Relaxed structures from a DFT study of interstitial H near the interface of pseudomorphic Si0.75Ge0.25 on Si(001)

They can include metastable forms and reference structures, such as a clean host or a free molecule. Learned potentials proposed many of the starting structures, and made any amorphous part.

A periodic cell (Ge30HSi210, charge +1), relaxed in r2SCAN:
241
Lattice="12.174 0 0 0 12.174 0 0 0 32.9198" pbc="T T T"
Si 7.917 0.601 0.689
Si 11.566 1.857 0.693
Si 3.04 3.034 0.711
Si 6.682 4.288 0.691
Ge 10.345 5.477 0.715
Si 1.831 6.687 0.709
Si 5.472 7.927 0.706
Ge 9.123 9.137 0.714
Ge 0.631 10.312 0.691
Si 4.271 11.567 0.715
Ge 0.018 0.029 2.084
Si 3.664 1.218 2.079
Ge 7.314 2.446 2.082
Si 10.972 3.636 2.104
Si 2.411 4.854 2.06
Si 6.109 6.111 2.055
Si 9.754 7.312 2.118
Si 1.234 8.484 2.106
Si 4.862 9.74 2.084
Si 8.477 10.98 2.087
Ge 4.253 5.5 3.436
Si 7.915 6.713 3.434
Si 1.869 0.613 3.463
Si 5.474 1.801 3.459
Si 9.166 3.033 3.474
Si 0.608 4.279 3.456
Si 11.585 7.899 3.472
Si 3.046 9.137 3.461
Si 6.675 10.355 3.458
Ge 10.313 11.573 3.49
Si 6.094 0.006 4.835
Ge 8.538 4.882 4.848
Si 3.616 7.322 4.837
Si 7.3 8.52 4.787
Si 10.981 9.717 4.821
Si 2.476 10.976 4.816
Si 9.728 1.247 4.888
Ge 1.217 2.439 4.861
Ge 4.874 3.63 4.871
Si 0.012 6.083 4.851
Si 7.895 0.643 6.216
Si 10.389 5.471 6.242
Si 1.828 6.687 6.221
Ge 5.484 7.888 6.2
Ge 9.142 9.09 6.19
Ge 0.633 10.367 6.21
Si 4.268 11.617 6.195
Si 11.545 1.828 6.26
Si 3.036 3.053 6.276
Si 6.712 4.259 6.254
Si 0.019 0.027 7.623
Si 3.661 1.227 7.609
Si 7.312 2.445 7.608
Si 10.971 3.657 7.624
Si 2.435 4.88 7.618
Si 6.084 6.057 7.618
Si 9.735 7.262 7.601
Si 1.216 8.504 7.578
Ge 4.887 9.789 7.594
Ge 8.543 10.979 7.606
Si 7.914 6.673 8.949
Si 1.844 0.631 8.983
Si 5.484 1.859 8.964
Si 9.137 3.038 8.976
Si 0.62 4.271 8.995
Si 4.265 5.45 8.983
Ge 11.562 7.919 8.994
Ge 3.013 9.147 8.994
Si 6.715 10.358 8.995
Si 10.4 11.563 8.993
Si 9.779 1.211 10.319
Si 1.264 2.455 10.349
Si 8.519 4.873 10.315
Ge 6.116 0.037 10.363
Si 4.87 3.641 10.368
Si 0.035 6.082 10.376
Ge 3.662 7.272 10.403
Ge 7.318 8.509 10.373
Si 10.959 9.762 10.403
Si 2.383 10.988 10.369
Si 8.006 0.589 11.717
Ge 11.604 1.798 11.738
Si 6.7 4.321 11.693
Ge 10.331 5.523 11.728
Si 3.048 3.07 11.757
Si 1.813 6.681 11.787
Si 5.5 7.875 11.787
Si 9.14 9.162 11.773
Si 0.611 10.341 11.765
Ge 4.232 11.567 11.761
Si 7.606 2.55 12.915
Si 3.516 1.209 13.122
Si 2.446 4.873 13.148
Si 9.702 7.343 13.14
Si 1.234 8.524 13.125
Ge 10.988 3.673 13.159
Si 6.103 6.073 13.163
Ge 4.868 9.702 13.184
Si 8.527 10.969 13.156
Si 12.155 12.123 13.156
H 6.35 2.047 13.708
Si 1.769 0.555 14.539
Si 0.656 4.266 14.531
Si 4.259 5.489 14.517
Si 7.911 6.713 14.527
Ge 11.553 7.946 14.513
Si 6.719 10.349 14.539
Si 10.341 11.545 14.524
Si 9.154 3.094 14.568
Si 3.01 9.101 14.556
Ge 5.128 1.717 14.791
Ge 9.713 1.207 15.917
Ge 1.209 2.419 15.927
Si 8.506 4.904 15.915
Ge 0.012 6.075 15.934
Si 3.653 7.295 15.914
Si 7.31 8.527 15.91
Si 10.939 9.765 15.931
Si 2.415 10.929 15.912
Si 4.831 3.743 15.988
Si 6.078 12.078 15.996
Si 7.879 0.602 17.326
Si 11.543 1.828 17.329
Si 3.034 3.054 17.34
Si 6.705 4.274 17.299
Si 10.322 5.468 17.304
Si 1.855 6.701 17.314
Si 5.478 7.917 17.27
Si 9.124 9.13 17.286
Si 0.593 10.352 17.289
Si 4.215 11.526 17.318
Si 3.649 1.209 18.666
Si 7.288 2.44 18.666
Si 10.936 3.655 18.672
Si 2.422 4.88 18.688
Si 6.082 6.1 18.652
Si 9.731 7.306 18.654
Si 1.213 8.527 18.655
Si 4.855 9.713 18.67
Si 8.51 10.944 18.663
Si 12.165 12.169 18.664
Si 1.816 0.609 20.022
Si 5.469 1.824 20.028
Si 9.116 3.041 20.029
Si 0.59 4.265 20.031
Si 4.262 5.481 20.025
Si 7.907 6.701 20.018
Si 11.56 7.911 20.012
Si 3.029 9.124 20.029
Si 6.683 10.341 20.022
Si 10.338 11.559 20.021
Si 9.729 1.212 21.382
Si 1.207 2.436 21.382
Si 4.863 3.653 21.384
Si 8.51 4.872 21.381
Si 12.163 6.092 21.385
Si 3.644 7.301 21.388
Si 7.296 8.52 21.384
Si 10.95 9.734 21.378
Si 2.43 10.958 21.382
Si 6.082 12.17 21.382
Si 7.907 0.604 22.742
Si 11.556 1.825 22.74
Si 3.034 3.046 22.74
Si 6.689 4.26 22.743
Si 10.337 5.479 22.741
Si 1.817 6.694 22.744
Si 5.471 7.913 22.743
Si 9.124 9.128 22.741
Si 0.601 10.347 22.738
Si 4.255 11.567 22.741
Si 12.167 -0.001 24.099
Si 3.646 1.22 24.098
Si 7.3 2.432 24.099
Si 10.949 3.652 24.099
Si 2.427 4.869 24.102
Si 6.08 6.086 24.102
Si 9.732 7.303 24.102
Si 1.211 8.523 24.1
Si 4.865 9.741 24.1
Si 8.518 10.954 24.102
Si 1.82 0.611 25.457
Si 5.473 1.826 25.457
Si 9.125 3.041 25.459
Si 0.602 4.261 25.46
Si 4.255 5.478 25.458
Si 7.908 6.694 25.46
Si 11.559 7.913 25.459
Si 3.038 9.133 25.457
Si 6.691 10.347 25.46
Si 10.343 11.566 25.461
Si 6.082 0 26.817
Si 9.736 1.219 26.822
Si 1.214 2.437 26.819
Si 4.866 3.652 26.816
Si 8.516 4.866 26.819
Si 12.169 6.088 26.82
Si 3.648 7.306 26.814
Si 7.302 8.521 26.818
Si 10.954 9.74 26.82
Si 2.432 10.96 26.816
Si 7.907 0.609 28.177
Si 11.564 1.83 28.18
Si 3.042 3.046 28.176
Si 6.689 4.258 28.178
Si 10.342 5.475 28.177
Si 1.824 6.699 28.175
Si 5.475 7.911 28.171
Si 9.127 9.133 28.178
Si 0.608 10.35 28.175
Si 4.256 11.568 28.178
Si 0.004 0.002 29.535
Si 3.651 1.222 29.539
Si 7.298 2.433 29.539
Si 10.955 3.654 29.544
Si 2.436 4.874 29.533
Si 6.078 6.085 29.533
Si 9.733 7.302 29.532
Si 1.22 8.526 29.535
Si 4.871 9.737 29.528
Si 8.52 10.96 29.538
Si 1.827 0.611 30.898
Si 5.474 1.828 30.906
Si 9.124 3.041 30.897
Si 0.615 4.266 30.895
Si 4.256 5.481 30.902
Si 7.902 6.697 30.888
Si 11.563 7.909 30.882
Si 3.053 9.127 30.893
Si 6.691 10.351 30.892
Si 10.351 11.574 30.89
Si 8.497 4.868 32.241
Si 0.02 6.099 32.248
Si 7.278 8.517 32.244
Si 10.954 9.737 32.224
Si 2.474 10.962 32.243
Si 9.744 1.22 32.262
Si 1.221 2.44 32.257
Si 4.859 3.655 32.266
Si 3.651 7.306 32.268
Si 6.088 12.173 32.261

A periodic cell (Ge30HSi210, net moment 1 μB), relaxed in r2SCAN:
241
Lattice="12.174 0 0 0 12.174 0 0 0 32.9198" pbc="T T T"
Si 7.914 0.599 0.69
Si 11.562 1.853 0.694
Si 3.037 3.033 0.713
Si 6.679 4.287 0.692
Ge 10.343 5.475 0.716
Si 1.829 6.685 0.711
Si 5.469 7.926 0.708
Ge 9.12 9.135 0.715
Ge 0.628 10.309 0.693
Si 4.268 11.566 0.717
Ge 0.009 0.025 2.088
Si 3.656 1.215 2.082
Ge 7.306 2.443 2.083
Si 10.964 3.631 2.105
Si 2.404 4.85 2.063
Si 6.102 6.108 2.056
Si 9.747 7.308 2.119
Si 1.227 8.48 2.109
Si 4.853 9.738 2.087
Si 8.469 10.978 2.087
Ge 4.245 5.496 3.438
Si 7.906 6.709 3.436
Si 1.859 0.609 3.467
Si 5.465 1.797 3.461
Si 9.157 3.029 3.475
Si 0.598 4.272 3.458
Si 11.576 7.894 3.474
Si 3.035 9.135 3.465
Si 6.665 10.353 3.459
Ge 10.302 11.567 3.494
Si 6.082 0.002 4.838
Ge 8.524 4.876 4.85
Si 3.605 7.317 4.838
Si 7.286 8.516 4.786
Si 10.966 9.708 4.825
Si 2.459 10.972 4.823
Si 9.713 1.241 4.889
Ge 1.203 2.432 4.866
Ge 4.862 3.625 4.874
Si 12.169 6.073 4.851
Si 7.881 0.638 6.22
Si 10.372 5.463 6.246
Si 1.813 6.677 6.216
Ge 5.472 7.883 6.201
Ge 9.124 9.082 6.195
Ge 0.611 10.365 6.218
Si 4.254 11.612 6.198
Si 11.526 1.823 6.264
Si 3.023 3.047 6.279
Si 6.699 4.251 6.259
Si 12.162 0.024 7.636
Si 3.647 1.222 7.614
Si 7.295 2.437 7.616
Si 10.946 3.648 7.631
Si 2.418 4.875 7.618
Si 6.069 6.051 7.62
Si 9.705 7.249 7.606
Si 1.194 8.491 7.571
Ge 4.873 9.783 7.595
Ge 8.529 10.973 7.609
Si 1.821 0.625 8.98
Si 5.467 1.85 8.973
Si 9.116 3.029 8.991
Si 0.599 4.264 8.991
Si 4.249 5.443 8.982
Si 7.892 6.648 8.969
Ge 11.533 7.918 8.984
Ge 2.992 9.131 8.982
Si 6.702 10.352 8.996
Si 10.365 11.573 9.018
Si 1.237 2.449 10.346
Si 8.475 4.843 10.347
Si 2.357 10.969 10.348
Ge 6.107 0.023 10.369
Si 9.721 1.211 10.363
Si 4.853 3.64 10.369
Si 12.17 6.079 10.359
Ge 3.646 7.266 10.398
Ge 7.304 8.501 10.372
Si 10.939 9.758 10.403
Ge 11.579 1.796 11.74
Si 3.029 3.049 11.74
Si 6.673 4.253 11.74
Ge 10.305 5.508 11.728
Ge 4.201 11.552 11.728
Si 7.941 0.626 11.782
Si 1.772 6.683 11.755
Si 5.487 7.87 11.787
Si 9.125 9.157 11.774
Si 0.595 10.338 11.759
Si 3.577 1.207 13.103
Si 7.312 2.458 13.117
Si 2.396 4.872 13.099
Si 6.09 6.056 13.147
Si 9.689 7.335 13.137
Si 1.228 8.523 13.116
Si 8.519 10.97 13.149
Ge 10.939 3.659 13.169
Ge 4.871 9.709 13.176
Si 12.17 12.13 13.153
Si 1.813 0.563 14.508
Ge 5.452 1.762 14.455
Si 9.08 3.065 14.536
Si 0.632 4.259 14.514
Si 4.199 5.517 14.451
Si 7.895 6.705 14.525
Ge 11.548 7.945 14.506
Si 3.013 9.102 14.544
Si 6.723 10.357 14.546
Si 10.343 11.552 14.513
Si 4.552 3.576 15.669
Ge 9.702 1.214 15.907
Ge 1.178 2.4 15.902
Si 8.594 4.917 15.895
Ge 0.048 6.083 15.924
Si 3.664 7.297 15.906
Si 7.321 8.529 15.903
Si 10.945 9.771 15.921
Si 2.424 10.937 15.895
Si 6.072 12.147 15.925
H 5.807 4.003 16.562
Si 7.874 0.59 17.299
Si 11.528 1.818 17.319
Si 2.999 3.027 17.304
Si 10.372 5.483 17.304
Si 1.88 6.71 17.306
Si 5.495 7.922 17.259
Si 9.136 9.134 17.282
Si 0.606 10.357 17.276
Si 4.243 11.547 17.269
Si 7.054 4.387 17.549
Si 3.668 1.208 18.64
Si 9.751 7.315 18.649
Si 1.231 8.535 18.646
Si 4.874 9.736 18.64
Si 7.353 2.4 18.711
Si 10.958 3.654 18.666
Si 2.454 4.877 18.658
Si 6.111 6.16 18.706
Si 8.52 10.95 18.655
Si 0.002 12.172 18.655
Si 1.836 0.614 20.007
Si 5.48 1.831 20.018
Si 0.622 4.265 20.014
Si 4.276 5.479 20.021
Si 7.944 6.734 20.047
Si 11.579 7.92 20.007
Si 3.053 9.137 20.011
Si 6.696 10.347 20.013
Si 10.352 11.563 20.016
Si 9.165 3.034 20.056
Si 6.098 0.003 21.374
Si 9.769 1.205 21.404
Si 1.231 2.437 21.373
Si 4.883 3.657 21.383
Si 8.531 4.878 21.383
Si 0.01 6.093 21.372
Si 3.661 7.311 21.374
Si 7.32 8.548 21.405
Si 10.966 9.741 21.376
Si 2.448 10.964 21.372
Si 7.925 0.609 22.741
Si 3.052 3.049 22.736
Si 6.709 4.265 22.743
Si 10.36 5.483 22.738
Si 1.835 6.701 22.735
Si 5.486 7.919 22.74
Si 0.62 10.354 22.733
Si 4.271 11.571 22.735
Si 11.591 1.824 22.75
Si 9.148 9.146 22.754
Si 0.018 0 24.106
Si 3.662 1.222 24.096
Si 7.315 2.436 24.097
Si 10.968 3.655 24.098
Si 2.441 4.875 24.095
Si 6.093 6.091 24.099
Si 9.749 7.308 24.099
Si 1.225 8.527 24.095
Si 4.876 9.745 24.096
Si 8.535 10.967 24.11
Si 1.84 0.613 25.462
Si 5.487 1.828 25.455
Si 9.14 3.045 25.456
Si 0.617 4.267 25.458
Si 4.267 5.481 25.455
Si 7.921 6.697 25.456
Si 11.573 7.918 25.457
Si 3.05 9.137 25.456
Si 6.703 10.35 25.457
Si 10.361 11.575 25.465
Si 6.091 0.002 26.817
Si 9.748 1.225 26.825
Si 1.225 2.441 26.818
Si 4.875 3.654 26.814
Si 8.525 4.869 26.816
Si 0.005 6.091 26.819
Si 3.656 7.308 26.812
Si 7.311 8.523 26.816
Si 10.963 9.744 26.819
Si 2.444 10.96 26.82
Si 7.915 0.611 28.177
Si 11.574 1.835 28.182
Si 3.051 3.048 28.176
Si 6.697 4.26 28.176
Si 10.35 5.478 28.175
Si 1.832 6.701 28.175
Si 5.483 7.912 28.17
Si 9.135 9.135 28.177
Si 0.616 10.352 28.176
Si 4.266 11.568 28.18
Si 0.008 0.004 29.535
Si 3.655 1.222 29.539
Si 7.301 2.433 29.538
Si 10.96 3.657 29.545
Si 2.44 4.875 29.534
Si 6.082 6.085 29.532
Si 9.736 7.303 29.531
Si 1.224 8.527 29.536
Si 4.876 9.736 29.529
Si 8.524 10.961 29.537
Si 1.83 0.611 30.899
Si 5.476 1.828 30.906
Si 9.127 3.041 30.897
Si 0.619 4.267 30.897
Si 4.259 5.481 30.903
Si 7.905 6.697 30.888
Si 11.566 7.91 30.883
Si 3.056 9.127 30.894
Si 6.694 10.35 30.893
Si 10.353 11.574 30.89
Si 8.495 4.867 32.242
Si 0.019 6.098 32.25
Si 7.276 8.515 32.246
Si 10.953 9.736 32.225
Si 2.472 10.961 32.244
Si 9.742 1.219 32.262
Si 1.22 2.438 32.258
Si 4.857 3.654 32.267
Si 3.65 7.305 32.27
Si 6.086 12.171 32.262

A periodic cell (Ge30HSi210, charge +1), relaxed in HSE06:
241
Lattice="12.174 0 0 0 12.174 0 0 0 32.9198" pbc="T T T"
Si 7.915 0.599 0.682
Si 11.564 1.855 0.687
Si 3.038 3.031 0.706
Si 6.68 4.288 0.684
Ge 10.344 5.474 0.71
Si 1.831 6.683 0.704
Si 5.47 7.926 0.701
Ge 9.121 9.135 0.709
Ge 0.631 10.307 0.686
Si 4.271 11.565 0.711
Si 6.108 6.109 2.047
Ge 0.014 0.025 2.081
Si 3.661 1.215 2.075
Ge 7.311 2.443 2.077
Si 10.97 3.631 2.1
Si 2.406 4.848 2.054
Si 9.753 7.309 2.115
Si 1.233 8.477 2.103
Si 4.858 9.738 2.081
Si 8.471 10.979 2.082
Ge 4.25 5.494 3.429
Si 7.913 6.708 3.429
Si 1.867 0.608 3.46
Si 5.47 1.794 3.455
Si 9.165 3.027 3.471
Si 0.604 4.273 3.452
Si 11.584 7.891 3.469
Si 3.043 9.133 3.458
Si 6.67 10.352 3.455
Ge 10.307 11.567 3.491
Si 6.09 0.001 4.832
Ge 8.535 4.877 4.846
Si 0.005 6.073 4.847
Si 3.611 7.315 4.831
Si 7.297 8.514 4.779
Si 10.977 9.706 4.819
Si 2.472 10.971 4.813
Si 9.722 1.243 4.888
Ge 1.21 2.432 4.862
Ge 4.87 3.623 4.87
Si 7.889 0.638 6.215
Si 10.386 5.461 6.244
Si 1.823 6.674 6.213
Ge 5.482 7.877 6.193
Ge 9.139 9.072 6.192
Ge 0.627 10.363 6.21
Si 4.264 11.613 6.191
Si 11.535 1.823 6.264
Si 3.031 3.045 6.278
Si 6.71 4.249 6.255
Si 0.009 0.023 7.628
Si 3.657 1.22 7.61
Si 7.308 2.436 7.611
Si 10.96 3.648 7.631
Si 2.429 4.872 7.615
Si 6.082 6.047 7.616
Si 9.724 7.242 7.611
Si 1.207 8.488 7.567
Ge 4.884 9.78 7.586
Ge 8.546 10.97 7.601
Si 1.837 0.627 8.981
Si 5.479 1.849 8.965
Si 9.128 3.026 8.987
Si 0.615 4.264 8.993
Si 4.261 5.44 8.976
Si 7.905 6.642 8.964
Ge 11.558 7.909 8.995
Ge 3.006 9.129 8.982
Si 6.717 10.344 8.986
Si 10.39 11.561 9.004
Si 9.758 1.202 10.337
Si 8.489 4.84 10.345
Si 2.364 10.968 10.349
Ge 6.124 0.02 10.356
Si 1.252 2.451 10.35
Si 4.869 3.639 10.364
Si 0.028 6.07 10.378
Ge 3.658 7.259 10.4
Ge 7.319 8.496 10.369
Si 10.958 9.756 10.404
Si 7.986 0.593 11.744
Ge 11.594 1.794 11.743
Si 3.046 3.067 11.741
Si 6.681 4.257 11.735
Ge 10.319 5.507 11.729
Ge 4.222 11.537 11.723
Si 1.808 6.671 11.788
Si 5.501 7.86 11.784
Si 9.143 9.151 11.77
Si 0.608 10.337 11.766
Si 3.544 1.202 13.083
Si 7.399 2.447 13.056
Si 2.432 4.86 13.149
Si 9.702 7.334 13.138
Si 1.237 8.521 13.123
Si 8.543 10.958 13.148
Ge 10.951 3.659 13.173
Si 6.109 6.057 13.157
Ge 4.879 9.693 13.181
Si 0.009 12.129 13.16
Ge 5.586 1.479 14.261
Si 1.815 0.569 14.533
Si 0.636 4.266 14.528
Si 4.241 5.542 14.503
Si 7.915 6.694 14.527
Ge 11.553 7.948 14.513
Si 6.752 10.304 14.538
Si 10.358 11.547 14.519
Si 9.099 3.064 14.554
Si 3.009 9.118 14.552
H 5.29 2.737 15.318
Ge 9.727 1.211 15.914
Ge 1.218 2.426 15.917
Si 8.514 4.891 15.91
Ge 0.014 6.079 15.937
Si 3.645 7.328 15.925
Si 7.325 8.497 15.917
Si 10.945 9.77 15.931
Si 2.422 10.942 15.91
Si 6.113 12.06 15.956
Si 4.78 3.962 16.139
Si 7.89 0.605 17.312
Si 11.555 1.832 17.328
Si 10.322 5.471 17.306
Si 1.853 6.713 17.321
Si 5.483 7.933 17.277
Si 9.131 9.135 17.288
Si 0.6 10.362 17.287
Si 4.236 11.557 17.281
Si 3.013 3.063 17.366
Si 6.738 4.332 17.354
Si 12.172 0.002 18.665
Si 3.667 1.215 18.664
Si 7.288 2.443 18.663
Si 10.942 3.66 18.672
Si 2.419 4.9 18.706
Si 6.089 6.145 18.694
Si 9.738 7.314 18.656
Si 1.218 8.542 18.658
Si 4.865 9.747 18.654
Si 8.512 10.953 18.663
Si 1.826 0.616 20.017
Si 5.477 1.834 20.033
Si 9.12 3.046 20.026
Si 0.587 4.276 20.041
Si 4.264 5.495 20.041
Si 7.923 6.727 20.041
Si 11.566 7.921 20.015
Si 3.041 9.143 20.02
Si 6.688 10.354 20.023
Si 10.342 11.568 20.019
Si 6.088 0.005 21.385
Si 9.733 1.219 21.381
Si 1.215 2.442 21.38
Si 4.868 3.662 21.39
Si 8.515 4.879 21.381
Si 12.165 6.104 21.391
Si 3.647 7.322 21.39
Si 7.302 8.541 21.397
Si 10.953 9.744 21.379
Si 2.436 10.968 21.381
Si 7.912 0.612 22.744
Si 11.562 1.831 22.737
Si 3.038 3.053 22.741
Si 6.695 4.268 22.745
Si 10.34 5.487 22.744
Si 1.821 6.707 22.745
Si 5.475 7.924 22.747
Si 9.132 9.143 22.748
Si 0.606 10.356 22.736
Si 4.259 11.575 22.742
Si 12.171 0.007 24.098
Si 3.649 1.227 24.099
Si 7.304 2.439 24.1
Si 10.954 3.658 24.098
Si 2.43 4.879 24.1
Si 6.084 6.095 24.102
Si 9.734 7.312 24.103
Si 1.213 8.533 24.101
Si 4.867 9.75 24.102
Si 8.522 10.966 24.108
Si 1.823 0.617 25.456
Si 5.476 1.831 25.456
Si 9.13 3.047 25.458
Si 0.606 4.268 25.457
Si 4.258 5.484 25.457
Si 7.91 6.7 25.461
Si 11.561 7.92 25.459
Si 3.04 9.14 25.457
Si 6.694 10.354 25.461
Si 10.349 11.574 25.463
Si 6.083 0.006 26.817
Si 9.739 1.225 26.822
Si 1.216 2.443 26.816
Si 4.868 3.657 26.814
Si 8.518 4.871 26.817
Si 12.171 6.093 26.817
Si 3.649 7.311 26.811
Si 7.304 8.526 26.817
Si 10.955 9.745 26.818
Si 2.433 10.966 26.815
Si 7.908 0.613 28.175
Si 11.567 1.835 28.178
Si 3.044 3.049 28.173
Si 6.691 4.261 28.175
Si 10.344 5.478 28.174
Si 1.826 6.702 28.172
Si 5.476 7.914 28.168
Si 9.129 9.136 28.176
Si 0.61 10.353 28.173
Si 4.257 11.571 28.176
Si 0.004 0.005 29.531
Si 3.651 1.225 29.536
Si 7.298 2.435 29.536
Si 10.956 3.658 29.541
Si 2.436 4.877 29.529
Si 6.077 6.087 29.529
Si 9.733 7.304 29.527
Si 1.221 8.528 29.531
Si 4.871 9.739 29.524
Si 8.52 10.963 29.535
Si 1.828 0.611 30.894
Si 5.474 1.829 30.902
Si 9.124 3.041 30.892
Si 0.617 4.267 30.891
Si 4.256 5.482 30.898
Si 7.902 6.698 30.882
Si 11.563 7.91 30.876
Si 3.054 9.127 30.888
Si 6.69 10.351 30.887
Si 10.351 11.576 30.885
Si 8.494 4.868 32.234
Si 0.02 6.099 32.242
Si 7.274 8.516 32.238
Si 10.953 9.736 32.217
Si 2.475 10.962 32.237
Si 9.743 1.22 32.257
Si 1.22 2.439 32.252
Si 4.856 3.655 32.261
Si 3.65 7.306 32.264
Si 6.086 12.172 32.256
